Relaxed structures: amorphous SiO2/HfO2 with an oxide layer of 75% W and 25% Ti

Each slab has the added oxide between SiO2 below and HfO2 above. Learned potentials melted, quenched and relaxed it. DFT then relaxed only its middle, for up to 12 steps.

A slab (Hf24O118Si24Ti2W6), relaxed in r2SCAN:
174
Lattice="10.5 0 0 0 10.5 0 0 0 30" pbc="T T F"
O 4.412 6.795 5.104
O 7.144 5.593 5.206
O 6.762 8.245 5.244
O 9.366 8.758 5.253
O 7.743 0.365 5.438
O 1.712 7.989 5.435
O 1.966 5.513 5.64
Si 6.051 6.814 5.619
O 9.973 4.476 5.687
Si 2.872 6.86 5.825
Si 7.913 9.271 5.833
O 7.751 3.126 5.983
Si 8.308 4.665 6.009
O 5.55 1.588 6.114
Si 0.274 8.526 6.072
Si 7.18 1.645 6.313
Si 0.908 4.649 6.546
O 0.64 10.018 6.564
O 3.124 0.401 6.665
O 1.903 3.441 7.069
Si 4.538 0.977 7.232
O 5.881 6.712 7.231
O 10.245 7.582 7.272
O 8.402 5.485 7.406
O 3.268 7.054 7.403
Si 1.796 0.036 7.535
O 7.734 9.245 7.482
O 4.245 4.676 7.607
O 7.498 1.3 7.891
O 0.429 5.288 7.979
Si 4.544 6.226 7.989
Si 3.195 3.532 8.081
Si 9.655 6.299 8.057
O 5.365 10.351 8.082
O 4.045 2.17 8.19
O 1.057 1.199 8.429
Si 6.973 10.341 8.44
O 2.264 9.379 8.58
O 2.529 3.972 9.48
O 9.027 6.71 9.472
O 4.729 6.377 9.611
Si 1.518 8.851 9.902
Si 0.579 0.96 9.959
O 1.008 7.299 9.991
O 7.348 10.049 9.95
O 0.278 9.866 10.06
O 9.74 1.683 10.552
O 6.926 5.456 10.556
Si 8.189 6.439 10.804
Si 5.357 5.583 10.922
O 1.814 1.283 10.983
Si 2.874 4.396 10.981
O 4.504 4.188 11.107
O 2.398 8.673 11.3
O 2.739 5.944 11.421
O 7.708 7.873 11.404
Si 7.675 9.478 11.429
Si 1.736 7.177 11.481
O 1.772 3.684 11.91
O 9.114 5.694 11.897
O 9.056 10.111 12.032
Si 9.358 1.22 12.098
Si 1.627 2.132 12.368
O 5.333 6.184 12.449
O 6.509 10.083 12.378
O 0.716 7.032 12.716
O 7.988 1.798 12.752
O 0.161 1.701 12.951
O 5.388 1.844 13.143
Si 9.99 6.099 13.181
Si 6.734 0.892 13.311
O 2.784 2.047 13.469
O 10.451 4.729 13.926
O 3.496 7.365 13.955
O 9.032 6.936 14.237
O 4.073 4.529 14.291
W 4.821 6.373 14.285
W 4.351 2.686 14.434
O 6.38 7.498 14.556
O 6.855 0.425 14.845
O 6.775 5.091 15.103
O 0.02 10.364 15.422
O 5.77 2.747 15.53
W 7.706 6.495 15.48
O 1.018 6.403 15.587
O 3.705 1.543 15.719
Ti 0.137 4.537 15.712
O 0.287 2.693 15.948
O 4.614 6.437 16.186
Hf 5.533 0.692 16.295
O 9.128 5.243 16.266
O 4.694 9.418 16.337
W 0.204 1.007 16.668
O 7.372 7.262 17.109
W 0.994 6.808 17.309
O 1.298 4.869 17.512
Hf 4.561 7.927 17.487
O 1.709 0.598 17.572
O 10.025 7.667 17.621
O 2.384 7.966 17.6
O 9.258 0.902 17.721
O 6.238 0.644 18.084
O 5.856 8.521 18.955
O 3.522 2.583 19.118
Hf 7.761 1.159 19.232
O 3.716 6.642 19.186
Hf 7.733 7.64 19.213
O 3.542 9.456 19.236
O 1.054 2.592 19.265
O 8.844 2.979 19.27
Hf 2.274 4.193 19.336
O 8.883 5.823 19.267
O 6.448 5.886 19.348
O 1.234 6.454 19.339
O 6.445 2.903 19.398
O 8.368 9.597 19.438
Hf 2.336 0.868 19.538
O 1.112 9.41 19.57
Ti 7.688 4.388 19.886
W 2.451 7.992 19.881
Hf 4.969 2.648 20.679
O 3.859 4.472 20.688
Hf 5.213 9.616 20.672
Hf 10.206 2.674 20.784
Hf 5.098 6.142 20.773
Hf 10.192 6.061 20.803
Hf 9.976 9.66 20.783
O 3.933 0.814 20.852
O 9.109 0.985 20.904
O 9.172 7.782 20.88
O 6.437 0.752 21.034
O 1.139 4.409 21.07
O 1.13 0.911 21.201
O 6.416 7.86 21.241
O 3.753 7.989 21.209
O 6.347 4.417 21.328
O 9.028 4.388 21.288
O 1.244 7.728 21.309
O 5.243 2.619 22.901
O 10.497 2.618 22.876
O 5.242 6.119 22.899
O 10.496 6.117 22.876
O 5.242 9.618 22.9
O 10.495 9.617 22.876
O 2.525 2.611 23.086
O 7.77 2.621 23.084
O 2.524 6.113 23.083
O 7.769 6.118 23.085
O 2.525 9.614 23.086
O 7.767 9.619 23.087
Hf 1.41 0.863 23.364
Hf 6.655 0.869 23.381
Hf 1.41 4.363 23.361
Hf 6.655 4.368 23.382
Hf 1.41 7.864 23.362
Hf 6.655 7.867 23.382
Hf 3.99 2.612 24.483
Hf 9.247 2.618 24.464
Hf 3.989 6.113 24.481
Hf 9.247 6.117 24.464
Hf 3.99 9.612 24.483
Hf 9.246 9.617 24.464
O 0.038 0.867 24.832
O 0.041 4.364 24.832
O 0.039 7.868 24.831
O 2.842 0.862 24.904
O 5.285 0.866 24.856
O 8.099 0.871 24.899
O 2.842 4.363 24.899
O 5.286 4.366 24.858
O 8.101 4.37 24.9
O 2.842 7.862 24.9
O 5.286 7.864 24.857
O 8.1 7.867 24.898

A slab (Hf24O118Si24Ti2W6), relaxed in r2SCAN:
174
Lattice="10.5 0 0 0 10.5 0 0 0 30" pbc="T T F"
O 4.008 6.889 5.128
O 0.987 2.714 5.266
O 1.86 5.415 5.254
O 1.375 8.033 5.312
O 0.278 0.039 5.458
O 5.607 4.732 5.498
O 6.736 7.254 5.513
Si 2.464 6.873 5.724
O 9.162 8.438 5.666
O 5.872 1.86 5.849
Si 5.41 6.345 5.822
Si 0.933 4.253 5.887
O 9.908 4.815 5.993
Si 0.179 8.973 5.965
Si 1.073 1.298 6.117
O 6.916 9.828 6.111
O 2.594 0.757 6.338
Si 6.163 3.413 6.315
O 7.766 3.491 6.334
Si 7.649 8.38 6.303
Si 6.219 0.589 6.846
Si 8.824 4.387 7.133
O 2.664 7.051 7.344
O 1.383 4.031 7.417
O 5.21 6.527 7.42
O 4.829 0.07 7.542
O 0.527 1.597 7.647
O 0.377 8.959 7.563
Si 3.307 0.58 7.793
O 5.564 3.476 7.816
O 8.032 5.595 7.813
O 7.77 8.082 7.914
O 7.292 1.156 7.958
Si 3.836 6.4 8.271
O 3.392 2.081 8.416
Si 0.557 3.048 8.396
O 9.531 3.603 8.374
O 3.46 4.846 8.394
Si 4.21 3.451 8.68
O 2.446 10.055 8.756
Si 8.059 6.824 8.864
Si 1.237 8.994 8.925
O 1.561 7.431 9.386
Si 7.034 1.17 9.595
O 4.213 7.135 9.642
O 9.444 6.811 9.704
O 1.092 3.051 9.909
O 6.891 6.88 9.937
O 7.163 2.742 10.1
O 5.702 0.413 10.21
O 4.569 3.538 10.255
O 0.221 9.109 10.253
Si 0.266 7.439 10.385
Si 5.483 7.133 10.649
O 8.181 0.705 10.704
Si 8.076 2.229 11.372
O 2.965 5.203 11.405
O 5.413 8.546 11.4
Si 0.629 2.845 11.453
O 9.542 2.785 11.544
Si 4.44 4.549 11.51
O 5.404 5.84 11.611
Si 5.256 10.138 11.6
O 0.656 6.633 11.721
O 3.707 0.082 11.933
O 1.341 1.475 11.961
Si 1.683 5.51 12.319
O 0.969 4.073 12.424
O 7.27 2.537 12.726
O 4.812 3.647 12.792
O 6.078 10.46 12.969
W 2.474 0.728 13.256
Si 6.083 3.134 13.638
O 2.203 6.028 13.745
O 2.842 2.153 14.081
O 1.221 10.362 14.192
O 6.689 4.329 14.549
O 3.943 10.27 14.516
O 5.529 1.975 14.632
W 5.651 0.109 14.86
O 4.924 6.303 14.902
O 7.739 0.765 14.993
O 0.052 5.299 15.099
O 6.535 8.933 15.226
O 1.576 8.175 15.322
W 1.513 6.352 15.464
O 8.774 3.31 15.821
O 7.897 6.402 15.816
W 6.045 5.502 15.874
Ti 0.532 9.622 15.899
O 10.316 0.992 16.111
O 9.259 8.953 16.128
W 8.665 1.598 16.224
Ti 7.639 8.2 16.442
O 2.689 5.679 16.498
O 5.554 0.287 16.716
Hf 9.417 5.12 16.767
O 5.148 4.244 16.853
O 0.304 6.781 17.058
O 6.078 6.905 17.273
O 1.417 9.972 17.377
O 0.276 4.011 17.582
O 7.385 4.354 17.676
O 7.812 1.284 17.801
O 7.291 8.903 18.34
Hf 6.117 0.249 18.656
W 5.97 4.027 18.752
O 9.215 5.98 18.75
O 2.24 1.968 18.87
O 5.259 2.233 18.865
O 4.496 5.26 18.86
Hf 0.494 7.204 19.002
O 4.818 9.14 18.952
O 9.999 9.069 18.954
O 10.191 1.807 19.094
Hf 0.952 0.15 19.219
Hf 5.947 7.407 19.179
Hf 0.926 3.495 19.294
O 1.647 5.62 19.551
O 1.955 8.495 19.608
O 6.591 5.525 19.815
O 7.435 3.345 19.997
O 7.526 0.302 20.234
Hf 3.608 2.016 20.398
Hf 8.674 9.095 20.397
Hf 8.742 1.939 20.452
Hf 3.401 5.316 20.515
Hf 8.482 5.562 20.501
Hf 3.55 9.169 20.516
O 7.419 7.531 20.615
O 2.345 0.309 20.687
O 2.348 3.592 20.832
O 9.928 3.826 20.828
O 4.481 7.238 20.82
O 4.865 0.35 20.85
O 4.832 3.761 20.893
O 9.971 7.191 20.896
O 10.046 0.178 20.976
O 3.628 2.006 22.578
O 8.878 2.009 22.567
O 3.628 5.505 22.578
O 8.882 5.511 22.564
O 3.624 9.013 22.578
O 8.878 9.02 22.564
O 0.91 2.01 22.769
O 6.156 2.007 22.772
O 0.91 5.507 22.766
O 6.156 5.51 22.764
O 0.907 9.011 22.771
O 6.154 9.01 22.765
Hf 10.295 3.758 23.049
Hf 10.297 7.259 23.047
Hf 5.039 0.259 23.061
Hf 10.293 0.262 23.051
Hf 5.042 3.758 23.058
Hf 5.041 7.259 23.059
Hf 7.632 5.51 24.148
Hf 2.379 2.007 24.164
Hf 7.633 2.008 24.154
Hf 2.378 5.505 24.162
Hf 2.377 9.008 24.165
Hf 7.631 9.01 24.15
O 3.675 0.258 24.539
O 8.927 0.262 24.527
O 3.676 3.754 24.534
O 8.926 3.76 24.52
O 3.676 7.257 24.534
O 8.929 7.262 24.517
O 1.232 0.26 24.585
O 6.485 0.257 24.583
O 1.231 3.759 24.585
O 6.486 3.762 24.579
O 1.234 7.256 24.58
O 6.487 7.261 24.578

A slab (Hf24O118Si24Ti2W6), relaxed in r2SCAN:
174
Lattice="10.5 0 0 0 10.5 0 0 0 30" pbc="T T F"
O 7.545 0.778 5.023
O 10.329 0.141 5.139
O 1.851 8.677 5.251
O 4.796 1.503 5.367
O 2.276 0.732 5.517
O 6.737 3.185 5.535
O 2.401 5.958 5.469
O 8.548 8.969 5.746
Si 8.825 0.057 5.752
Si 6.364 1.635 5.78
O 4.416 7.71 5.752
Si 1.202 10.078 5.844
O 6.147 5.694 5.947
Si 2.773 7.508 5.904
O 2.776 3.269 6.027
Si 3.366 1.736 6.134
Si 2.027 4.667 6.437
O 0.393 4.509 6.483
Si 6.69 4.343 6.647
O 9.346 6.672 6.688
Si 5.548 6.995 6.708
Si 8.456 7.984 7.012
O 8.212 4.478 7.19
O 6.854 7.806 7.22
O 8.913 0.657 7.284
Si 9.656 5.201 7.298
O 6.475 1.238 7.362
O 0.888 9.844 7.435
O 2.497 7.604 7.504
O 3.584 1.217 7.649
O 5.593 3.934 7.79
O 2.55 5.073 7.925
O 4.798 6.534 8.069
Si 7.773 1.135 8.346
O 9.142 8.653 8.317
Si 3.217 6.475 8.415
Si 0.05 9.358 8.737
O 10.115 5.268 8.846
Si 4.072 1.185 9.19
O 8.256 2.396 9.23
Si 5.427 3.729 9.369
O 7.259 10.465 9.372
O 5.368 2.116 9.546
O 4.569 10.189 9.569
O 0.941 8.32 9.653
O 10.216 10.443 9.926
O 4.007 4.211 9.964
O 6.744 4.384 10.03
O 2.936 6.711 9.96
O 1.289 3.768 10.13
O 2.918 1.793 10.162
Si 0.083 4.817 10.306
Si 6.008 10.004 10.305
Si 7.939 3.386 10.515
Si 2.761 3.353 10.605
Si 1.642 7.326 10.718
O 6.24 8.421 10.676
O 9.292 4.122 10.978
O 0.608 6.12 11.106
O 9.145 8.44 11.389
Si 9.742 9.996 11.43
O 5.987 0.321 11.711
O 7.272 2.644 11.768
O 8.548 0.447 11.854
W 7.469 7.848 11.979
O 2.262 7.949 12.066
O 2.83 3.633 12.181
O 7.406 6.16 12.27
Si 7.202 1.155 12.378
O 0.275 10.014 12.669
O 7.136 8.646 13.448
Si 3.166 4.379 13.556
Si 2.66 7.535 13.6
O 9.778 2.491 13.669
O 2.644 5.886 13.66
O 3.895 1.139 13.887
O 4.735 4.219 13.904
O 7.225 1.282 13.975
O 4.076 8.083 14.149
O 1.543 8.181 14.549
Hf 0.228 9.631 14.573
O 2.361 3.429 14.669
W 8.711 2.085 14.916
O 7.568 3.612 15.042
Ti 6.09 4.721 15.017
O 9.522 7.803 15.001
W 2.905 1.713 15.132
O 6.038 6.495 15.054
O 1.558 0.512 15.332
O 9.26 0.347 15.353
Ti 5.111 7.992 15.704
O 6.011 9.473 15.997
O 9.682 2.762 16.451
O 3.949 1.997 16.556
W 9.482 7.021 16.588
O 5.35 4.434 16.698
O 10.388 5.253 16.691
O 8.012 5.93 16.709
O 3.38 8.229 16.883
O 0.721 7.616 17.199
O 8.636 8.315 17.51
O 1.79 3.187 17.619
O 5.838 7.488 17.588
O 2.692 5.673 17.688
W 0.091 3.715 17.787
Hf 3.848 3.694 17.87
Hf 6.761 9.282 17.866
W 2.38 7.346 18.049
Hf 6.585 5.61 18.148
O 7.375 0.772 18.255
O 7.22 3.879 18.86
O 9.877 2.567 19.039
O 5.117 9.985 18.977
O 0.27 4.989 19.144
O 4.713 5.157 19.084
O 0.095 10.23 19.093
O 4.472 2.486 19.233
O 3.609 7.608 19.545
Hf 9.001 0.776 19.59
Hf 5.948 1.285 19.67
O 1.207 7.601 19.666
O 7.513 6.305 19.811
O 7.712 9.302 19.813
O 7.581 2.04 20.643
Hf 0.554 9.29 20.749
Hf 7.656 4.087 20.785
Hf 0.486 6.016 20.806
Hf 4.348 6.029 20.806
Hf 4.316 9.262 20.756
Hf 7.704 7.862 21.085
O 9.725 7.643 21.167
O 5.565 7.68 21.188
O 2.446 9.923 21.204
O 2.426 5.56 21.303
O 9.536 0.006 21.394
O 5.616 0.166 21.351
O 5.926 4.92 21.426
O 9.359 4.97 21.4
O 0.65 3.766 23.022
O 4.151 3.765 23.019
O 7.654 3.767 23.017
O 0.643 9.017 23.014
O 4.152 9.015 23.014
O 7.662 9.017 23.014
O 0.65 1.044 23.209
O 4.152 1.041 23.21
O 7.653 1.044 23.206
O 0.649 6.291 23.21
O 4.15 6.29 23.211
O 7.651 6.293 23.206
Hf 2.398 5.176 23.504
Hf 5.901 5.177 23.501
Hf 9.399 5.175 23.502
Hf 2.399 10.43 23.497
Hf 5.904 10.428 23.496
Hf 9.402 10.425 23.499
Hf 0.65 2.51 24.604
Hf 4.152 2.512 24.601
Hf 7.653 2.511 24.599
Hf 0.648 7.764 24.598
Hf 4.151 7.763 24.598
Hf 7.653 7.763 24.597
O 2.401 1.364 25.025
O 5.902 1.363 25.024
O 9.401 1.36 25.027
O 2.401 3.805 24.977
O 5.903 3.805 24.972
O 9.397 3.803 24.975
O 2.399 6.616 25.026
O 5.901 6.615 25.024
O 9.398 6.611 25.026
O 2.397 9.056 24.965
O 5.904 9.055 24.966
O 9.402 9.054 24.977

A slab (Hf24O118Si24Ti2W6), relaxed in r2SCAN:
174
Lattice="10.5 0 0 0 10.5 0 0 0 30" pbc="T T F"
O 3.939 5.173 5.127
O 6.318 6.711 5.104
O 8.316 8.392 5.283
O 9.181 1.003 5.424
O 1.421 1.264 5.358
O 1.202 4.577 5.423
O 3.978 0.631 5.559
O 8.992 4.563 5.621
O 10.44 6.802 5.63
O 5.67 9.144 5.591
O 0.269 9.429 5.559
O 6.534 1.057 5.783
Si 5.37 5.598 5.796
Si 0.126 0.5 5.942
Si 6.825 8.054 5.865
O 6.305 4.277 5.952
Si 2.709 4.539 6.015
Si 9.786 8.22 5.989
Si 10.389 5.257 6.103
Si 5.329 0.082 6.233
Si 2.78 1.459 6.227
O 3.137 3.019 6.312
Si 7.97 1.132 6.506
Si 7.769 4.099 6.611
O 8.038 2.604 7.141
O 4.993 6.322 7.196
O 2.613 5.385 7.399
O 7.034 8.044 7.494
O 0.086 0.824 7.554
O 9.595 8.329 7.604
O 8.042 10.459 7.618
O 2.591 0.856 7.728
O 10.423 5.112 7.738
O 5.168 0.045 7.856
O 7.86 4.992 7.96
Si 3.793 6.082 8.24
Si 8.206 8.943 8.183
Si 1.27 0.757 8.655
Si 9.235 4.966 8.83
O 3.335 7.438 8.957
O 4.408 5.051 9.326
Si 5.168 0.201 9.47
O 9.371 3.561 9.563
O 1.368 9.943 9.583
O 0.912 1.936 9.718
O 8.317 8.829 9.769
O 6.72 0.404 9.857
O 9.171 6.091 9.978
O 4.484 1.546 10.141
O 4.565 9.367 10.209
Si 3.728 7.979 10.442
Si 10.118 2.515 10.502
O 6.702 5.573 10.722
Si 5.108 5.329 10.755
O 8.956 1.447 10.868
Si 1.315 9.476 11.145
Si 7.488 0.855 11.202
O 4.497 6.777 11.238
Si 8.158 6.001 11.254
O 2.37 8.259 11.268
Si 8.713 8.842 11.345
Si 4.899 2.315 11.545
O 10.312 9.042 11.516
O 4.832 3.937 11.55
O 6.442 1.87 11.937
O 0.141 3.211 11.866
O 8.23 7.437 11.979
O 7.832 10.014 12.045
O 1.866 0.123 12.158
O 8.647 4.856 12.276
O 3.86 1.816 12.677
Si 2.836 0.741 13.296
W 9.904 4.038 13.419
O 0.659 5.092 13.816
O 3.784 10.1 14.044
O 10.053 2.43 14.319
O 9.782 10.202 14.287
O 1.956 1.343 14.497
O 8.622 4.51 14.798
O 3.899 5.197 14.896
W 0.197 0.838 15.164
O 5.725 8.723 15.622
W 4.725 10.09 15.659
O 5.754 1.069 15.858
O 1.302 9.759 16.066
O 6.342 5.312 16.347
Ti 8.026 4.607 16.441
W 4.52 5.154 16.474
O 0.913 4.034 16.562
O 1.283 6.858 16.553
O 9.493 8.422 16.567
O 9.985 1.083 16.724
O 7.793 2.936 17.062
O 3.976 3.578 17.214
W 0.554 8.567 17.183
O 3.853 10.069 17.207
O 9.308 5.737 17.26
O 3.937 6.62 17.312
Ti 6.734 1.426 17.494
W 0.715 5.407 17.545
O 7.533 10.416 17.614
O 0.201 9.616 18.709
O 2.182 5.157 18.773
O 0.258 7.213 18.803
O 5.191 1.524 18.867
O 2.497 8.477 18.962
O 2.594 1.419 19.146
O 10.287 4.705 19.21
O 7.673 4.867 19.163
O 7.66 1.673 19.258
Hf 3.7 3.151 19.255
O 4.805 4.993 19.274
O 8.14 8.397 19.318
O 5.062 8.461 19.277
Hf 3.663 10.148 19.346
Hf 8.839 10.392 19.295
O 10.129 1.611 19.382
Hf 8.863 6.556 19.445
Hf 3.74 6.84 19.419
Hf 8.868 3.224 19.737
Hf 0.977 8.48 20.52
Hf 1.123 1.418 20.662
Hf 6.235 1.479 20.747
O 2.191 3.316 20.691
Hf 6.236 4.96 20.715
Hf 6.458 8.447 20.714
Hf 1.11 5.021 20.765
O 2.181 10.125 20.833
O 7.414 10.269 20.83
O 7.409 6.639 20.933
O 2.219 6.744 20.853
O 4.844 3.112 21.036
O 7.402 3.244 21.137
O 10.095 6.669 21.124
O 10.123 10.113 21.103
O 4.86 10.358 21.07
O 4.92 6.721 21.155
O 10.184 3.308 21.254
O 0.783 1.459 22.804
O 6.034 1.46 22.806
O 0.784 4.969 22.802
O 6.034 4.965 22.806
O 0.785 8.467 22.803
O 6.034 8.466 22.806
O 3.506 1.47 23
O 8.755 1.47 22.999
O 3.506 4.969 23
O 8.755 4.969 22.998
O 3.506 8.468 22.999
O 8.758 8.468 22.999
Hf 4.62 3.22 23.292
Hf 9.869 3.221 23.289
Hf 4.621 6.72 23.289
Hf 9.872 6.719 23.287
Hf 4.622 10.219 23.289
Hf 9.872 10.219 23.287
Hf 2.036 1.466 24.388
Hf 7.286 1.466 24.39
Hf 2.035 4.968 24.388
Hf 7.286 4.968 24.39
Hf 2.035 8.467 24.388
Hf 7.287 8.467 24.389
O 0.743 3.22 24.758
O 3.183 3.218 24.816
O 5.993 3.218 24.764
O 8.434 3.22 24.816
O 0.742 6.72 24.76
O 3.183 6.718 24.814
O 5.993 6.722 24.762
O 8.435 6.717 24.814
O 0.742 10.219 24.76
O 3.183 10.218 24.812
O 5.993 10.219 24.762
O 8.434 10.218 24.812

A slab (Hf24O118Si24Ti2W6), relaxed in r2SCAN:
174
Lattice="10.5 0 0 0 10.5 0 0 0 30" pbc="T T F"
O 1.486 5.811 5.046
O 1.448 0.438 5.339
O 2.027 2.975 5.302
O 0.643 8.482 5.402
O 9.312 0.175 5.72
O 3.98 1.221 5.717
O 10.128 4.132 5.798
Si 1.259 4.335 5.759
O 6.756 0.891 5.883
Si 2.407 1.551 6.035
Si 1.515 7.2 5.955
O 5.111 9.277 5.963
Si 0.287 9.986 5.961
O 3.102 7.544 6.168
Si 5.26 0.381 6.288
Si 8.188 0.898 6.694
Si 4.492 8.036 6.846
O 8.543 2.497 7.021
O 7.865 5.227 6.975
O 5.612 6.841 7.042
Si 9.067 4.085 7.054
O 1.867 4.511 7.262
O 0.76 6.857 7.361
O 0.387 9.993 7.585
O 2.063 1.444 7.666
Si 6.961 6.324 7.841
O 5.217 0.581 7.888
O 8.077 10.421 8.04
Si 0.943 5.465 8.182
O 10.018 4.666 8.305
O 7.754 7.709 8.274
O 4.125 8.691 8.303
Si 0.948 0.635 8.586
Si 7.732 9.164 9.007
Si 4.861 9.972 8.996
O 10.374 1.81 9.081
O 6.542 5.477 9.185
O 8.166 3.409 9.591
O 1.648 5.713 9.616
O 6.261 9.441 9.626
O 1.368 10.384 9.934
O 3.953 0.057 10.143
Si 9.393 2.508 10.184
O 8.788 9.066 10.21
Si 7.153 4.471 10.305
O 8.678 1.324 11.008
O 5.981 3.596 11.046
Si 1.62 5.781 11.239
O 10.118 3.448 11.312
O 7.994 5.366 11.368
Si 1.222 0.081 11.538
O 0.107 6.203 11.62
Si 4.1 10.372 11.732
O 1.304 1.663 11.845
O 2.69 6.883 11.822
Si 8.977 9.125 11.813
O 1.95 4.325 11.899
O 0 9.667 12.049
O 4.853 1.238 12.124
Si 9.118 6.147 12.215
O 4.731 8.932 12.155
Si 5.684 2.624 12.32
Si 0.887 3.153 12.31
O 2.581 10.088 12.281
O 8.69 7.674 12.438
Si 8.283 1.15 12.583
O 7.918 10.07 12.605
O 7.082 2.149 12.96
W 3.716 7.694 13.233
O 4.853 3.487 13.411
O 9.52 1.446 13.515
O 5.022 6.681 13.597
O 9.176 5.489 13.714
O 0.746 3.213 13.938
O 3.334 1.643 14.53
O 2.46 6.729 14.473
O 3.584 8.991 14.546
Si 4.231 2.914 14.785
O 0.779 10.481 14.755
W 0.151 1.738 15.089
O 7.193 4.412 15.192
Hf 2.6 0.029 15.525
W 8.653 5.457 15.49
O 3.846 4.283 15.687
O 9.171 7.335 15.675
O 5.41 2.509 15.854
Ti 3.04 5.99 15.976
O 9.293 1.914 16.094
O 1.519 1.763 16.335
O 9.879 4.577 16.257
O 4.909 0.058 16.381
O 4.627 6.713 16.54
O 6.801 8.84 16.644
Hf 5.875 4.518 16.728
W 8.46 8.329 17.048
O 9.427 9.718 17.05
O 7.472 5.993 17.06
O 2.714 9.349 17.158
Hf 4.798 8.575 17.419
W 5.35 1.393 17.542
O 2.035 6.133 17.46
O 6.716 2.847 17.666
O 3.946 2.298 18.133
O 5.746 4.9 18.699
O 8.794 7.643 18.756
O 4.356 10.37 18.814
O 6.507 0.844 18.902
O 6.064 7.811 18.886
O 9.066 1.379 18.973
O 0.868 4.538 19.038
O 3.557 7.763 19.013
O 1.477 0.931 19.109
O 1.066 7.801 19.101
O 8.393 4.318 19.18
O 3.262 4.609 19.165
Hf 2.286 9.563 19.223
Ti 7.707 2.468 19.345
Hf 7.281 6.136 19.301
Hf 2.102 2.821 19.354
W 2.004 6.138 19.402
Hf 10.166 0.86 20.545
O 5.993 2.671 20.503
Hf 4.816 4.329 20.496
Hf 9.896 4.39 20.549
Hf 5.104 0.632 20.622
Hf 4.902 7.91 20.611
Hf 9.952 8.05 20.557
O 0.763 9.62 20.667
O 0.644 2.721 20.76
O 0.676 6.136 20.779
O 3.398 2.652 20.902
O 5.914 6.094 20.875
O 8.635 6.231 20.936
O 3.231 6.265 20.938
O 6.02 9.536 21.041
O 3.431 9.648 20.979
O 8.816 9.666 20.975
O 8.633 2.652 21.061
O 9.77 0.913 22.642
O 9.772 4.41 22.646
O 9.775 7.907 22.647
O 4.523 0.903 22.654
O 4.527 4.406 22.652
O 4.527 7.898 22.657
O 1.996 0.898 22.838
O 7.243 0.913 22.846
O 1.997 4.398 22.84
O 2.001 7.897 22.845
O 7.245 7.91 22.849
O 7.245 4.415 22.851
Hf 3.113 2.65 23.132
Hf 8.358 2.662 23.131
Hf 3.115 6.146 23.135
Hf 8.361 6.162 23.135
Hf 3.113 9.649 23.137
Hf 8.358 9.662 23.129
Hf 0.523 0.901 24.226
Hf 5.775 0.908 24.24
Hf 0.524 4.398 24.23
Hf 5.774 4.408 24.242
Hf 0.525 7.899 24.231
Hf 5.776 7.905 24.244
O 4.48 2.658 24.609
O 9.731 2.658 24.602
O 4.477 6.15 24.617
O 9.729 6.156 24.608
O 4.477 9.655 24.616
O 9.727 9.662 24.6
O 1.672 2.647 24.653
O 6.923 2.659 24.662
O 1.67 6.146 24.654
O 6.922 6.162 24.668
O 1.668 9.648 24.654
O 6.92 9.659 24.659
